Relaxed crystal structures

Sc3Ni2In4 (P-6), relaxed in r2SCAN:
{"group": "P-6", "cell": {"a": 7.549, "c": 3.499}, "sites": [["Sc", "3j", 0.0406, 0.4196, 0], ["Ni", "1a", 0, 0, 0], ["Ni", "1d", "1/3", "2/3", 0.5], ["In", "1f", "2/3", "1/3", 0.5], ["In", "3k", 0.0023, 0.7444, 0.5]]}

Ni2In (P63/mmc), relaxed in r2SCAN:
{"group": "P6_3/mmc", "cell": {"a": 4.263, "c": 5.187}, "sites": [["Ni", "2a", 0, 0, 0], ["Ni", "2d", "1/3", "2/3", 0.75], ["In", "2c", "1/3", "2/3", 0.25]]}

LiNi2In (Fm-3m), relaxed in r2SCAN:
{"group": "Fm-3m", "cell": {"a": 5.959}, "sites": [["Li", "4a", 0, 0, 0], ["In", "4b", 0.5, 0.5, 0.5], ["Ni", "8c", 0.25, 0.25, 0.25]]}

Ni2NbIn (Fm-3m), relaxed in r2SCAN:
{"group": "Fm-3m", "cell": {"a": 6.139}, "sites": [["Nb", "4a", 0, 0, 0], ["In", "4b", 0.5, 0.5, 0.5], ["Ni", "8c", 0.25, 0.25, 0.25]]}

LaNi2In (Pmma), relaxed in r2SCAN:
{"group": "Pmma", "cell": {"a": 5.264, "b": 4.107, "c": 7.154}, "sites": [["La", "2f", 0.25, 0.5, 0.272], ["Ni", "2a", 0, 0, 0], ["Ni", "2f", 0.25, 0.5, 0.8947], ["In", "2e", 0.25, 0, 0.6647]]}

Ti3Ni8In5 (Pm-3m), relaxed in r2SCAN:
{"group": "Pm-3m", "cell": {"a": 6.113}, "sites": [["In", "1a", 0, 0, 0], ["Ti", "3c", 0, 0.5, 0.5], ["In", "1b", 0.5, 0.5, 0.5], ["In", "3d", 0.5, 0, 0], ["Ni", "8g", 0.2581, 0.2581, 0.2581]]}

NiIn (P6/mmm), relaxed in r2SCAN:
{"group": "P6/mmm", "cell": {"a": 5.222, "c": 4.323}, "sites": [["Ni", "3f", 0.5, 0, 0], ["In", "1a", 0, 0, 0], ["In", "2d", "1/3", "2/3", 0.5]]}

Sc3Ni9In4 (Pm-3m), relaxed in r2SCAN:
{"group": "Pm-3m", "cell": {"a": 6.141}, "sites": [["Ni", "1a", 0, 0, 0], ["Sc", "3c", 0, 0.5, 0.5], ["In", "1b", 0.5, 0.5, 0.5], ["In", "3d", 0.5, 0, 0], ["Ni", "8g", 0.235, 0.235, 0.235]]}
